Relaxed structures from a DFT study of a Ge dangling bond (backed by three Ge) near the interface of Al2O3 on Ge(001)

They can include metastable forms and reference structures, such as a clean host or a free molecule. Learned potentials proposed many of the starting structures, and made any amorphous part.

A reaction's end (Al52Ge96H5O91, net moment 1 μB), relaxed in r2SCAN:
244
Lattice="11.3521 0 0 0 11.3521 0 0.9681 0.4424 29.8057" pbc="T T T"
O 8.544 8.745 0.064
Ge 5.047 10.592 0.436
Ge 2.089 2.003 0.497
Ge 4.419 4.264 0.469
Ge 7.472 1.436 0.742
Ge 7.464 7.469 0.84
Ge 10.593 5.032 0.935
Ge 1.143 6.628 0.873
Ge 9.883 9.712 0.891
Ge 3.33 0.316 1.855
Ge 0.274 3.008 1.865
Ge 5.963 2.964 1.934
Ge 3.118 5.76 1.976
Ge 5.837 8.818 1.994
Ge 0.248 8.524 2.129
Ge 8.784 0.073 2.218
Ge 8.784 5.922 2.225
Ge 1.765 10.159 3.266
Ge 10.287 1.577 3.411
Ge 1.729 4.318 3.435
Ge 7.309 4.413 3.428
Ge 4.482 7.276 3.366
Ge 4.602 1.603 3.484
Ge 7.329 10.021 3.564
Ge 10.189 7.291 3.687
Ge 0.355 0.156 4.806
Ge 8.781 2.971 4.807
Ge 5.915 5.865 4.825
Ge 3.065 8.679 4.785
Ge 5.953 0.15 4.912
Ge 3.132 2.962 4.894
Ge 0.307 5.759 4.885
Ge 8.757 8.691 5.025
Ge 1.723 1.542 6.307
Ge 7.391 1.572 6.294
Ge 4.528 4.432 6.272
Ge 10.201 4.37 6.266
Ge 1.692 7.247 6.267
Ge 7.335 7.213 6.333
Ge 4.503 10.059 6.254
Ge 10.247 10.14 6.294
Ge 8.812 0.169 7.715
Ge 0.263 2.965 7.69
Ge 5.943 2.994 7.679
Ge 3.104 5.825 7.687
Ge 8.794 5.789 7.696
Ge 0.257 8.647 7.681
Ge 5.917 8.665 7.7
Ge 3.127 11.463 7.708
Ge 4.543 1.554 9.119
Ge 10.218 1.572 9.139
Ge 1.685 4.399 9.111
Ge 7.382 4.378 9.105
Ge 4.512 7.241 9.104
Ge 10.193 7.226 9.127
Ge 1.681 10.058 9.09
Ge 7.368 10.079 9.111
Ge 3.061 2.927 10.518
Ge 8.78 2.968 10.543
Ge 5.964 5.825 10.467
Ge 11.626 5.812 10.55
Ge 3.076 8.642 10.501
Ge 8.759 8.642 10.537
Ge 11.65 11.491 10.506
Ge 5.984 0.162 10.55
Ge 4.537 4.388 11.817
Ge 4.486 10.078 11.875
Ge 10.205 10.111 11.889
Ge 1.662 1.519 12.016
Ge 7.415 1.561 12.02
Ge 10.227 4.348 11.957
Ge 7.325 7.212 11.959
Ge 1.677 7.271 11.976
Ge 5.912 3.042 13.306
Ge 3.15 5.771 13.251
Ge 8.796 5.772 13.321
Ge 5.839 8.661 13.298
Ge 11.602 8.764 13.355
Ge 3.115 11.425 13.391
Ge 8.922 11.506 13.421
Ge 11.52 2.857 13.46
Ge 1.776 4.306 14.634
Ge 7.319 10.082 14.601
Ge 4.631 1.486 14.716
Ge 4.452 7.199 14.75
Ge 10.168 7.296 14.673
Ge 7.439 4.308 14.778
Ge 1.63 10.146 14.922
Ge 10.108 1.611 15.156
Ge 11.732 5.868 15.822
Ge 6.422 0.488 15.981
Ge 6.238 6.043 15.973
Ge 8.538 8.568 16.01
Ge 3.089 2.785 16.087
Ge 2.76 8.347 16.149
Ge 7.936 2.447 16.362
Ge 0.555 0.423 16.563
O 7.441 7.231 16.669
O 1.46 7.051 16.821
H 11.013 5.182 16.997
O 1.758 1.896 17.085
O 6.367 3.123 17.383
O 9.095 9.489 17.362
H 5.888 11.492 17.358
O 3.561 9.099 17.478
O 3.568 3.538 17.638
O 5.758 5.835 17.709
O 8.7 2.311 18.061
O 11.708 10.992 18.092
O 6.474 9.153 18.187
Al 5.241 4.209 18.377
Al 6.6 7.335 18.51
Al 1.84 3.129 18.555
Al 0.976 6.747 18.57
Al 4.781 9.164 18.675
O 1.672 5.076 18.806
Al 7.044 2.408 18.974
O 11.41 3.045 18.977
Al 8.332 9.367 18.961
O 1.259 8.303 19.208
O 5.757 1.297 19.256
O 10.737 6.194 19.319
O 8.133 7.567 19.371
Al 11.692 9.765 19.374
Al 9.867 2.21 19.519
O 5.07 7.666 19.566
O 6.627 3.957 19.732
O 4.364 4.75 19.82
O 10.049 9.163 19.819
O 4.455 10.38 19.92
Al 11.202 4.57 20.019
O 7.7 10.65 20.034
O 2.484 3.001 20.22
Al 6.017 11.286 20.209
O 8.105 1.872 20.346
Al 2.704 4.917 20.315
Al 9.771 7.432 20.289
O 10.267 0.686 20.549
O 9.77 3.728 20.678
O 1.358 10.683 20.696
Al 5.62 4.411 21.117
O 2.967 6.568 21.057
Al 3.096 10.461 21.079
Al 4.536 7.485 21.25
O 1.055 4.974 21.279
Al 8.553 11.656 21.325
Al 11.624 0.431 21.643
Al 8.404 3.108 21.592
O 5.649 6.103 21.702
O 11.175 7.409 21.685
O 8.774 6.974 21.798
Al 2.741 2.377 21.856
Al 1.402 6.638 21.88
O 3.451 0.638 22.015
O 3.515 8.98 22.003
O 6.264 11.494 21.993
O 4.579 3.273 22.053
O 6.242 8.49 22.105
O 0.975 1.883 22.324
Al 7.073 6.956 22.273
O 7.264 4.187 22.353
O 8.831 1.659 22.568
O 8.505 10.328 22.658
Al 10.049 7.135 23.005
Al 4.91 0.582 23.059
Al 6.76 9.857 23.087
O 11.279 10.89 23.163
O 2.594 3.232 23.496
O 1.739 6.735 23.545
Al 4.314 3.439 23.797
Al 3.851 9.058 23.758
O 7.395 6.413 23.948
Al 9.76 10.237 23.939
O 5.118 10.363 23.875
Al 0.922 2.671 24.029
Al 7.099 4.559 24.101
O 10.41 5.803 24.153
O 10.011 8.456 24.164
O 4.853 1.814 24.312
Al 8.886 1.81 24.276
O 10.299 2.891 24.443
O 4.435 7.593 24.394
O 5.302 4.752 24.537
O 7.4 2.727 24.591
O 2.602 10.035 24.641
Al 1.053 10.914 24.57
Al 0.809 5.936 24.67
O 7.154 9.098 24.814
O 9.066 11.545 24.994
O 1.325 1.239 25.074
O 0.866 4.241 25.135
Al 9.923 4.451 25.251
Al 4.909 6.335 25.435
Al 7.654 7.45 25.361
O 11.257 10.034 25.604
O 8.178 4.691 25.661
Al 10.729 8.236 25.918
Al 5.217 1.451 26.05
O 12.046 6.977 26.096
O 6.615 11.7 26.172
Al 7.364 3.196 26.34
Al 6.43 9.937 26.253
O 9.067 7.587 26.394
Al 3.262 10.178 26.362
O 3.737 0.611 26.469
O 6.35 6.873 26.462
O 2.717 3.134 26.697
O 3.746 5.899 26.707
Al 8.408 11.605 26.712
Al 2.128 1.449 26.8
O 5.722 2.939 26.826
O 8.609 2.109 26.917
Al 0.96 3.858 26.89
O 4.883 9.604 26.938
O 10.488 4.365 26.961
O 2.745 8.553 26.968
O 1.703 10.999 27.239
Al 2.153 6.894 27.25
O 7.933 9.899 27.295
O 11.823 2.238 27.412
Al 11.317 10.47 27.455
Al 3.447 4.4 27.637
O 9.981 11.593 27.619
H 10.182 4.913 27.715
O 10.745 8.824 27.653
O 1.728 5.137 27.845
Al 10.134 2.001 27.89
Al 9.012 8.614 27.955
Al 6.407 6.825 28.276
Al 3.882 8.636 28.436
H 11.651 5.685 28.543
O 2.541 1.427 28.936
O 6.282 5.187 28.858
O 8 7.455 28.908
H 5.617 10.515 28.885
O 2.518 7.354 28.98
O 5.232 7.774 29.041
Al 2.15 11.077 29.02
O 10.848 5.735 29.103
O 3.965 3.846 29.309
O 11.791 10.765 29.306
O 3.333 9.965 29.436
O 9.633 2.568 29.455
O 7.356 0.761 29.664

A reaction's end (Al52Ge96H5O91, net moment 1 μB), relaxed in r2SCAN:
244
Lattice="11.3521 0 0 0 11.3521 0 0.9681 0.4424 29.8057" pbc="T T T"
O 8.535 8.72 0.079
Ge 5.015 10.588 0.421
Ge 2.072 1.946 0.494
Ge 4.425 4.217 0.482
H 7.896 4.577 0.625
Ge 7.479 1.443 0.7
Ge 10.675 5.069 0.667
Ge 7.414 7.452 0.801
Ge 1.174 6.653 0.861
Ge 9.875 9.698 0.866
Ge 8.513 5.5 1.736
Ge 0.258 3.045 1.789
Ge 3.331 0.304 1.885
Ge 5.963 2.926 1.974
Ge 3.126 5.744 1.963
Ge 5.835 8.829 1.978
Ge 0.222 8.499 2.116
Ge 8.771 0.061 2.181
Ge 1.737 10.147 3.234
Ge 10.271 1.588 3.35
Ge 4.48 7.277 3.343
Ge 1.724 4.301 3.4
Ge 4.597 1.572 3.5
Ge 7.27 4.391 3.486
Ge 7.325 10.018 3.543
Ge 10.157 7.174 3.577
Ge 0.344 0.169 4.768
Ge 8.791 2.967 4.806
Ge 0.297 5.727 4.84
Ge 5.901 5.881 4.838
Ge 3.066 8.691 4.76
Ge 5.961 0.131 4.916
Ge 3.119 2.947 4.877
Ge 8.752 8.62 4.941
Ge 1.672 7.242 6.219
Ge 4.503 10.051 6.25
Ge 10.233 10.104 6.222
Ge 1.713 1.535 6.292
Ge 7.397 1.559 6.283
Ge 4.51 4.427 6.257
Ge 10.211 4.36 6.26
Ge 7.335 7.215 6.328
Ge 8.821 0.144 7.688
Ge 0.267 2.958 7.685
Ge 5.95 2.997 7.662
Ge 3.096 5.834 7.669
Ge 8.798 5.785 7.68
Ge 0.256 8.65 7.65
Ge 5.921 8.664 7.696
Ge 3.125 11.46 7.691
Ge 4.546 1.551 9.098
Ge 10.221 1.557 9.12
Ge 1.684 4.4 9.098
Ge 7.389 4.377 9.093
Ge 4.514 7.239 9.093
Ge 10.195 7.227 9.106
Ge 1.684 10.053 9.073
Ge 7.37 10.078 9.101
Ge 5.993 0.17 10.541
Ge 3.079 2.939 10.509
Ge 8.787 2.961 10.529
Ge 5.973 5.826 10.458
Ge 11.632 5.819 10.54
Ge 3.082 8.643 10.491
Ge 8.77 8.646 10.53
Ge 11.658 11.487 10.494
Ge 4.55 4.394 11.815
Ge 10.233 4.348 11.944
Ge 4.495 10.08 11.865
Ge 10.215 10.113 11.883
Ge 1.672 1.52 11.998
Ge 7.423 1.565 12.015
Ge 7.334 7.212 11.95
Ge 1.685 7.274 11.97
Ge 3.164 5.779 13.248
Ge 5.924 3.047 13.305
Ge 8.811 5.779 13.321
Ge 5.856 8.671 13.297
Ge 11.612 8.768 13.35
Ge 3.128 11.434 13.387
Ge 8.936 11.513 13.414
Ge 11.539 2.866 13.451
Ge 1.792 4.313 14.632
Ge 7.341 10.09 14.602
Ge 4.643 1.493 14.718
Ge 4.464 7.207 14.748
Ge 10.182 7.305 14.679
Ge 7.442 4.322 14.775
Ge 1.633 10.155 14.915
Ge 10.116 1.624 15.148
Ge 11.755 5.88 15.826
Ge 6.439 0.494 15.98
Ge 6.253 6.06 15.983
Ge 8.552 8.578 16.025
Ge 3.103 2.794 16.094
Ge 2.771 8.36 16.149
Ge 7.927 2.471 16.372
Ge 0.563 0.439 16.564
O 7.46 7.239 16.671
O 1.486 7.059 16.821
H 11.033 5.189 16.996
O 1.766 1.909 17.082
O 6.377 3.136 17.376
O 9.103 9.499 17.375
H 5.924 11.522 17.37
O 3.584 9.123 17.461
O 3.582 3.547 17.638
O 5.772 5.848 17.714
O 8.704 2.32 18.057
O 11.71 10.998 18.083
O 6.48 9.155 18.193
Al 5.248 4.222 18.391
Al 6.602 7.347 18.539
Al 1.841 3.141 18.566
Al 0.994 6.755 18.586
Al 4.785 9.175 18.682
O 1.687 5.083 18.805
Al 7.051 2.41 18.98
O 11.411 3.053 18.977
Al 8.353 9.368 18.985
O 5.779 1.275 19.22
O 1.277 8.323 19.19
O 10.753 6.204 19.328
O 8.141 7.572 19.387
Al 11.701 9.776 19.38
Al 9.867 2.214 19.533
O 5.061 7.676 19.57
O 6.613 3.954 19.729
O 4.367 4.768 19.824
O 10.067 9.158 19.831
O 4.459 10.393 19.921
Al 11.201 4.574 20.029
O 7.712 10.651 20.047
O 2.494 3.001 20.219
Al 6.028 11.288 20.216
Al 2.709 4.918 20.328
Al 9.787 7.43 20.326
O 8.107 1.883 20.35
O 10.263 0.692 20.552
O 9.768 3.736 20.678
O 1.361 10.697 20.69
Al 5.625 4.421 21.133
O 2.958 6.567 21.078
Al 3.099 10.473 21.082
O 1.062 4.958 21.28
Al 4.527 7.489 21.259
Al 8.545 11.662 21.355
Al 11.62 0.438 21.649
Al 8.408 3.118 21.606
O 5.656 6.12 21.696
O 11.172 7.373 21.72
O 8.78 6.963 21.814
Al 2.727 2.385 21.868
Al 1.4 6.606 21.924
O 3.452 0.648 22.015
O 3.517 8.985 21.994
O 6.274 11.523 21.991
O 4.571 3.29 22.058
O 6.255 8.508 22.111
O 0.967 1.893 22.323
O 7.264 4.204 22.346
Al 7.077 6.97 22.282
O 8.823 1.674 22.579
O 8.507 10.337 22.686
Al 4.913 0.597 23.059
Al 10.042 7.092 23.055
Al 6.77 9.861 23.116
O 11.273 10.883 23.149
O 2.58 3.247 23.495
O 1.731 6.692 23.585
Al 3.859 9.06 23.749
Al 4.303 3.455 23.808
O 5.115 10.372 23.863
O 7.406 6.43 23.953
Al 9.768 10.243 23.984
Al 0.907 2.681 24.053
Al 7.12 4.578 24.106
O 10.396 5.772 24.231
O 10.007 8.443 24.179
O 4.836 1.824 24.313
Al 8.868 1.831 24.292
O 4.445 7.589 24.369
O 10.3 2.884 24.461
O 5.312 4.765 24.522
Al 1.054 10.902 24.548
O 7.376 2.756 24.592
O 2.59 10 24.631
Al 12.146 5.913 24.725
O 7.143 9.113 24.842
O 1.329 1.22 25.049
O 9.028 11.567 25.006
O 0.883 4.227 25.192
Al 9.951 4.401 25.407
Al 4.898 6.336 25.429
Al 7.649 7.458 25.375
O 11.216 10.065 25.571
O 8.171 4.706 25.69
Al 10.729 8.238 25.944
Al 5.173 1.463 26.055
O 12.028 6.955 26.147
O 6.581 11.731 26.197
Al 7.303 3.24 26.347
Al 6.432 9.968 26.283
O 3.73 0.552 26.447
O 9.056 7.614 26.409
Al 3.248 10.118 26.356
O 6.337 6.873 26.46
O 2.783 3.068 26.647
O 3.776 5.857 26.71
Al 8.399 11.674 26.744
Al 2.136 1.413 26.757
O 5.64 2.986 26.824
O 8.515 2.152 26.943
Al 0.966 3.815 26.96
O 2.762 8.48 26.958
O 4.886 9.581 26.958
O 10.482 4.083 27.086
O 1.697 10.95 27.221
Al 2.133 6.804 27.305
O 7.933 9.956 27.323
Al 11.267 10.567 27.427
O 11.94 2.153 27.475
Al 3.531 4.307 27.596
O 10.716 8.912 27.642
O 9.99 11.74 27.588
Al 10.151 2.253 27.786
O 1.832 5.034 27.906
Al 8.996 8.643 27.944
H 10.577 5.282 28.334
Al 6.376 6.815 28.267
Al 3.888 8.605 28.423
O 6.238 5.171 28.856
O 7.945 7.502 28.874
H 5.561 10.536 28.869
O 2.624 1.343 28.958
O 10.85 6.001 28.955
O 2.557 7.337 28.986
Al 2.139 11.022 28.991
O 5.231 7.764 29.079
O 11.775 10.784 29.306
O 3.997 3.738 29.362
O 9.634 2.598 29.451
O 3.311 9.913 29.451
O 7.301 0.788 29.672

A reaction's end (Al52Ge96H5O91, net moment 1 μB), relaxed in r2SCAN:
244
Lattice="11.3521 0 0 0 11.3521 0 0.9681 0.4424 29.8057" pbc="T T T"
O 8.536 8.745 0.067
Ge 5.043 10.572 0.434
Ge 2.087 2.005 0.511
Ge 4.405 4.265 0.474
Ge 7.446 1.422 0.766
Ge 1.088 6.591 0.819
Ge 7.478 7.449 0.842
Ge 10.575 4.936 0.909
Ge 9.878 9.7 0.894
Ge 3.33 0.308 1.851
Ge 0.303 3.002 1.933
Ge 5.954 2.976 1.946
Ge 3.076 5.751 1.968
Ge 5.838 8.796 1.988
Ge 0.234 8.492 2.123
Ge 8.791 0.068 2.222
Ge 8.832 5.925 2.244
Ge 1.762 10.138 3.255
Ge 10.285 1.568 3.433
Ge 7.322 4.424 3.426
Ge 4.462 7.268 3.354
Ge 4.601 1.595 3.487
Ge 1.739 4.323 3.475
Ge 7.326 10.011 3.561
Ge 10.199 7.293 3.718
Ge 0.353 0.134 4.809
Ge 8.776 2.971 4.815
Ge 5.905 5.86 4.817
Ge 3.062 8.672 4.787
Ge 5.955 0.143 4.913
Ge 3.142 2.954 4.91
Ge 0.31 5.759 4.914
Ge 8.755 8.694 5.035
Ge 1.722 1.53 6.308
Ge 7.39 1.567 6.299
Ge 4.535 4.427 6.282
Ge 10.198 4.363 6.278
Ge 1.699 7.246 6.284
Ge 7.327 7.209 6.329
Ge 4.502 10.054 6.255
Ge 10.246 10.135 6.307
Ge 8.812 0.167 7.723
Ge 0.264 2.956 7.694
Ge 5.946 2.989 7.688
Ge 3.11 5.819 7.696
Ge 8.788 5.787 7.698
Ge 0.257 8.643 7.693
Ge 5.916 8.661 7.701
Ge 3.127 11.458 7.711
Ge 4.543 1.549 9.123
Ge 10.218 1.569 9.147
Ge 1.686 4.393 9.114
Ge 7.383 4.375 9.111
Ge 4.515 7.238 9.111
Ge 10.19 7.221 9.131
Ge 1.682 10.056 9.097
Ge 7.367 10.075 9.113
Ge 3.062 2.923 10.522
Ge 8.783 2.967 10.549
Ge 5.966 5.822 10.473
Ge 3.077 8.639 10.505
Ge 8.759 8.639 10.541
Ge 11.652 11.489 10.513
Ge 5.984 0.158 10.553
Ge 11.625 5.806 10.552
Ge 4.537 4.385 11.819
Ge 4.487 10.075 11.878
Ge 10.205 10.108 11.892
Ge 1.663 1.516 12.021
Ge 7.415 1.559 12.022
Ge 10.229 4.345 11.962
Ge 7.327 7.209 11.963
Ge 1.677 7.268 11.977
Ge 5.913 3.039 13.308
Ge 3.151 5.769 13.252
Ge 8.799 5.77 13.324
Ge 5.84 8.659 13.3
Ge 11.603 8.761 13.357
Ge 3.117 11.423 13.395
Ge 8.923 11.504 13.423
Ge 11.523 2.855 13.465
Ge 1.779 4.304 14.636
Ge 7.321 10.081 14.602
Ge 4.635 1.484 14.719
Ge 10.17 7.293 14.676
Ge 7.439 4.306 14.779
Ge 4.453 7.197 14.75
Ge 1.63 10.145 14.923
Ge 10.11 1.61 15.159
Ge 11.735 5.866 15.824
Ge 6.426 0.486 15.984
Ge 6.239 6.043 15.972
Ge 8.54 8.568 16.009
Ge 3.092 2.783 16.088
Ge 2.762 8.348 16.149
Ge 7.937 2.447 16.364
Ge 0.558 0.424 16.563
O 7.442 7.231 16.668
O 1.464 7.052 16.82
H 11.018 5.178 16.999
O 1.761 1.896 17.085
O 6.37 3.122 17.381
O 9.094 9.494 17.358
H 5.896 11.495 17.363
O 3.564 9.101 17.476
O 3.571 3.539 17.637
O 5.759 5.836 17.707
O 8.702 2.312 18.062
O 11.711 10.995 18.092
O 6.475 9.155 18.183
Al 5.245 4.209 18.378
Al 6.6 7.338 18.509
Al 1.844 3.132 18.555
Al 0.98 6.75 18.569
Al 4.782 9.166 18.675
O 1.677 5.079 18.804
Al 7.047 2.41 18.976
O 11.414 3.049 18.974
Al 8.332 9.371 18.958
O 1.261 8.307 19.205
O 5.758 1.301 19.258
O 10.739 6.197 19.313
O 8.135 7.571 19.365
Al 11.693 9.769 19.375
Al 9.872 2.213 19.519
O 5.073 7.668 19.564
O 6.631 3.962 19.726
O 4.366 4.748 19.82
O 10.049 9.168 19.813
O 4.455 10.382 19.919
Al 11.206 4.574 20.017
O 7.7 10.655 20.031
O 2.486 3.004 20.22
Al 6.016 11.289 20.211
O 8.107 1.876 20.349
Al 2.708 4.922 20.316
Al 9.773 7.436 20.281
O 10.271 0.688 20.546
O 9.776 3.73 20.676
O 1.358 10.685 20.699
Al 5.626 4.41 21.114
O 2.973 6.573 21.051
Al 3.097 10.461 21.08
O 1.058 4.984 21.276
Al 4.543 7.489 21.251
Al 8.557 11.659 21.322
Al 11.625 0.437 21.646
Al 8.415 3.11 21.596
O 5.654 6.103 21.697
O 11.178 7.421 21.669
O 8.778 6.98 21.791
Al 2.745 2.373 21.853
Al 1.406 6.653 21.87
O 3.453 0.637 22.015
O 3.515 8.982 22.005
O 6.261 11.493 21.994
O 4.597 3.265 22.051
O 6.24 8.49 22.097
O 0.977 1.888 22.326
O 7.272 4.19 22.349
Al 7.078 6.957 22.267
O 8.848 1.66 22.568
O 8.501 10.33 22.652
Al 10.058 7.145 22.993
Al 4.908 0.582 23.063
Al 6.754 9.858 23.08
O 11.276 10.895 23.166
O 2.609 3.227 23.484
O 1.736 6.763 23.534
Al 4.324 3.436 23.793
Al 3.842 9.057 23.762
O 7.396 6.415 23.941
Al 9.755 10.239 23.93
O 5.115 10.36 23.876
Al 0.935 2.69 24.034
Al 7.095 4.562 24.096
O 10.42 5.81 24.131
O 10.013 8.462 24.156
O 4.854 1.811 24.318
Al 8.902 1.82 24.275
O 10.303 2.917 24.447
O 4.436 7.593 24.394
O 5.302 4.752 24.536
O 7.408 2.728 24.582
O 2.596 10.046 24.64
Al 1.046 10.922 24.575
Al 0.821 5.94 24.659
O 7.152 9.099 24.805
O 9.072 11.55 24.99
O 1.316 1.248 25.079
O 0.919 4.25 25.117
Al 9.907 4.483 25.236
Al 4.9 6.334 25.44
Al 7.645 7.45 25.354
O 11.257 10.03 25.613
O 8.165 4.698 25.656
Al 10.727 8.231 25.909
Al 5.211 1.452 26.058
O 12.047 6.986 26.079
Al 6.417 9.934 26.239
O 6.611 11.697 26.165
Al 7.371 3.193 26.329
O 9.061 7.592 26.382
Al 3.247 10.185 26.364
O 3.726 0.62 26.482
O 6.347 6.875 26.461
O 2.711 3.143 26.716
O 3.744 5.908 26.714
Al 8.4 11.597 26.699
Al 2.112 1.47 26.8
O 5.741 2.928 26.832
O 8.621 2.106 26.906
Al 0.946 3.911 26.9
O 10.532 4.487 26.896
O 4.872 9.605 26.928
O 2.724 8.561 26.968
O 1.688 11.017 27.243
Al 2.12 6.888 27.264
O 7.921 9.896 27.287
O 11.796 2.277 27.409
Al 11.317 10.449 27.459
O 9.972 11.569 27.624
Al 3.41 4.423 27.657
H 10.316 5.002 27.711
O 10.739 8.803 27.658
Al 10.132 1.965 27.88
O 1.73 5.153 27.881
Al 8.997 8.614 27.942
Al 6.404 6.826 28.277
Al 3.882 8.644 28.423
O 6.281 5.193 28.875
O 8.007 7.447 28.905
H 5.625 10.512 28.874
O 2.502 1.441 28.959
O 2.528 7.378 28.971
O 5.236 7.787 29.036
Al 2.145 11.085 29.021
O 3.964 3.84 29.319
O 10.45 5.067 29.312
O 11.789 10.747 29.308
O 9.602 2.564 29.442
O 3.339 9.98 29.425
H 10.041 4.176 29.464
O 7.356 0.749 29.671
